Relaxed surfaces of CrTi5In2 (I4/mcm)

Miller indices refer to the conventional cell with roughly a = 10.5 Å, c = 5.2 Å. A slab's termination, or an adsorbate's site, needn't be the most stable one. Unless it was free, the lattice is the bulk crystal's, which may come from another functional.

A (211) slab (6 Cr, 12 In and 30 Ti atoms, net moment 5.7 μB), relaxed in r2SCAN:
48
Lattice="8.0162 0 0 -2.2957 10.3953 0 0 0 24.6502" pbc="T T F"
Ti 6.023 4.309 7.519
Ti 5.755 7.13 7.735
Cr 0.253 6.051 7.819
Ti 0.178 8.855 7.842
In 3.079 8.278 8.013
In 1.928 1.369 8.291
In 3.502 5.478 8.574
Ti 4.638 0.426 8.724
Ti 5.613 9.807 9.021
In 6.77 2.245 9.305
Ti 1.055 4 9.268
Ti 3.963 2.872 9.595
Cr -1.003 7.751 9.696
Ti 6.422 5.251 9.94
Ti 1.364 6.876 10.14
Ti 0.392 9.785 10.484
Ti 4.593 7.611 10.648
Ti 6.08 0.155 11.203
Ti 0.898 1.721 11.152
Ti 3.193 4.46 11.343
Cr -1.924 9.527 11.469
In 0.411 4.718 12.002
In 3.625 1.751 12.156
Ti -0.594 7.515 12.22
Ti 6.313 2.863 12.407
In 2.087 8.627 12.489
In 5.347 5.652 12.72
Cr 7.632 0.849 13.175
Ti 2.577 5.919 13.306
Ti -0.371 10.216 13.428
Ti 4.806 8.654 13.495
Ti 1.15 2.737 14.019
Ti 5.309 0.586 14.161
Ti 4.356 3.49 14.544
Ti -0.654 5.152 14.835
Cr 6.718 2.633 14.927
Ti 1.742 7.5 15.047
In -1.067 8.14 15.323
Ti 4.631 6.402 15.402
Ti 0.104 0.569 15.627
Ti 1.048 9.974 15.915
In 2.242 4.89 16.062
In 3.75 9.033 16.362
In 2.615 2.093 16.653
Ti 5.508 1.574 16.775
Ti -0.037 3.244 16.85
Cr 5.555 4.41 16.83
Ti -0.054 6.308 17.153
